Computed properties of Sc3Sb2Te (P63/mmc)

The starting structure is a guess, made by putting other elements into another crystal's structure, and relaxing or resizing it with learned potentials.

VASP relaxed the cell in r2SCAN, with PBE PAW potentials (Sc_sv, Sb, Te), a 450 eV cutoff, Gaussian smearing of 0.1 eV. That geometry also served for the hybrid HSE06 (VASP). A copy was also relaxed with PBEsol (VASP) and the machine-learned potential MACE-MPA-0.

Computing times, on virtual CPUs of a shared Intel Xeon server
Method | k-points | One run
r2SCAN (VASP) | 9×9×2 | 3.5 min on 6 CPUs
PBEsol (VASP) | 9×9×2 | 3.5 min on 2 CPUs
r2SCAN-L (VASP) | 9×9×2 | 3.3 min on 4 CPUs
HSE06 (VASP) | 8×8×2 | 28 min on 16 CPUs
MACE-MPA-0 | n/a | under 1 s on 1 CPU
One run is the wall time to compute the 12-atom cell from scratch, at fixed geometry with those k-points, plus any analysis of its bands, orbitals and charges, which differs between methods. HSE06 (VASP) takes its exact exchange from every second k-point along each axis.

HSE06 tends to make a metal's bands too wide and its moments too large, so a GGA is often nearer to measurement. The density of states is a broadened average over interpolated bands, and can be 20% or more from the value at the Fermi level itself. The k-mesh alone can make changes of about 3% in the density of states, so its trend here is hardly resolved.

The crystal is hexagonal (P63/mmc). Its primitive cell in POSCAR format:
Sc3Sb2Te
1.0
3.6144 0 -2.0868
-3.6144 0 -2.0868
0 20.3898 0
Sc Sb Te
6 4 2
Direct
0 0 0
0 0 0.5
0.3333 0.6667 0.16
0.6667 0.3333 0.84
0.6667 0.3333 0.66
0.3333 0.6667 0.34
0.3333 0.6667 0.5824
0.6667 0.3333 0.4176
0.6667 0.3333 0.0824
0.3333 0.6667 0.9176
0 0 0.25
0 0 0.75

At 0 K, MACE-MPA-0 finds no imaginary vibration in a supercell of 48 atoms.

Method | Formation energy (eV/atom) | Volume per atom (Å³) | Bulk modulus (GPa) | Density of states within 0.4 eV of E_F (states/eV per atom)
r2SCAN | −1.236 | 25.63 | n/a | 0.42
HSE06 | n/a | n/a | n/a | 0.33
PBEsol | −1.092 | 24.57 | n/a | 0.41
MACE-MPA-0 | −1.048 | 25.66 | 63 | n/a

It has no band gap in r2SCAN, and the states at the Fermi level are mainly Sc d. It has none in HSE06 either.